Relaxed crystal structures

Sr3Ga3Ge2NbO14 (P321), relaxed in r2SCAN:
{"group": "P321", "cell": {"a": 8.39, "c": 5.12}, "sites": [["Sr", "3e", 0.4247, 0, 0], ["Ga", "3f", 0.7519, 0, 0.5], ["Ge", "2d", "1/3", "2/3", 0.4686], ["Nb", "1a", 0, 0, 0], ["O", "2d", "1/3", "2/3", 0.8034], ["O", "6g", 0.0897, 0.2183, 0.7666], ["O", "6g", 0.1587, 0.6951, 0.3201]]}
